Relaxed surfaces of La3AlO (Pm-3m)

Miller indices refer to the conventional cell with roughly a = 5.1 Å. A slab's termination, or an adsorbate's site, needn't be the most stable one. Unless it was free, the lattice is the bulk crystal's, which may come from another functional.

A (100) slab with La2O beyond the crystal's formula (Al2La8O3), relaxed in r2SCAN:
13
Lattice="5.0383 0 0 0 5.0383 0 0 0 25.7166" pbc="T T F"
La 2.519 0 7.848
La 0 2.519 7.848
O 2.519 2.519 7.805
Al 0 0 10.244
La 2.519 2.519 10.374
La 2.519 0 12.858
La 0 2.519 12.858
O 2.519 2.519 12.858
La 2.519 2.519 15.343
Al 0 0 15.472
La 2.519 0 17.869
La 0 2.519 17.869
O 2.519 2.519 17.912

A (100) slab with AlLa beyond the crystal's formula (Al3La7O2), relaxed in r2SCAN:
12
Lattice="5.0383 0 0 0 5.0383 0 0 0 25.7166" pbc="T T F"
La 2.519 2.519 7.806
Al 0 0 8.223
O 2.519 2.519 10.249
La 2.519 0 10.362
La 0 2.519 10.362
Al 0 0 12.858
La 2.519 2.519 12.858
La 2.519 0 15.355
La 0 2.519 15.355
O 2.519 2.519 15.467
Al 0 0 17.494
La 2.519 2.519 17.91

A (100) slab with La4 beyond the crystal's formula (Al4La16O4), relaxed in r2SCAN:
24
Lattice="5.0383 0 0 0 10.0766 0 0 0 25.7166" pbc="T T F"
La 2.519 5.154 7.715
La 2.519 9.961 7.715
O 2.519 7.557 7.785
La 0 7.557 8.016
La 0 2.519 8.239
La 2.519 2.519 10.24
Al 0 5.105 10.27
Al 0 10.01 10.27
La 2.519 7.557 10.407
La 0 2.519 12.817
O 2.519 2.519 12.785
La 2.519 0 12.858
La 2.519 5.038 12.858
La 0 7.557 12.9
O 2.519 7.557 12.932
La 2.519 2.519 15.31
Al 0 0.066 15.447
Al 0 4.972 15.447
La 2.519 7.557 15.477
La 0 7.557 17.477
La 0 2.519 17.7
O 2.519 2.519 17.931
La 2.519 0.116 18.001
La 2.519 4.922 18.001

A (100) slab with AlLa5 beyond the crystal's formula (Al2La8O), relaxed in r2SCAN:
11
Lattice="5.0383 0 0 0 5.0383 0 0 0 25.7166" pbc="T T F"
La 2.519 0 8.06
La 0 2.519 8.06
Al 0 0 10.322
La 2.519 2.519 10.298
La 2.519 0 12.858
La 0 2.519 12.858
O 2.519 2.519 12.858
Al 0 0 15.395
La 2.519 2.519 15.418
La 2.519 0 17.657
La 0 2.519 17.657

A (100) slab with Al2La6 beyond the crystal's formula (Al6La18O4), relaxed in r2SCAN:
28
Lattice="7.1252 0 0 0 7.1252 0 0 0 30.7549" pbc="T T F"
La 5.344 1.781 8.463
La 5.344 5.344 8.463
La 3.092 0 10.251
La 0.471 3.563 10.251
Al 6.974 0 10.552
Al 3.714 3.563 10.552
O 3.57 0 12.79
La 5.344 1.781 12.828
O 7.118 3.563 12.79
La 5.344 5.344 12.828
La 1.781 1.781 12.969
La 1.781 5.344 12.969
Al 0 0 15.377
La 3.563 0 15.377
La 0 3.563 15.377
Al 3.563 3.563 15.377
La 5.344 1.781 17.786
La 5.344 5.344 17.786
La 1.781 1.781 17.927
La 1.781 5.344 17.927
O 3.555 0 17.965
O 0.008 3.563 17.965
Al 0.151 0 20.202
Al 3.412 3.563 20.202
La 4.034 0 20.504
La 6.654 3.563 20.504
La 1.781 1.781 22.292
La 1.781 5.344 22.292
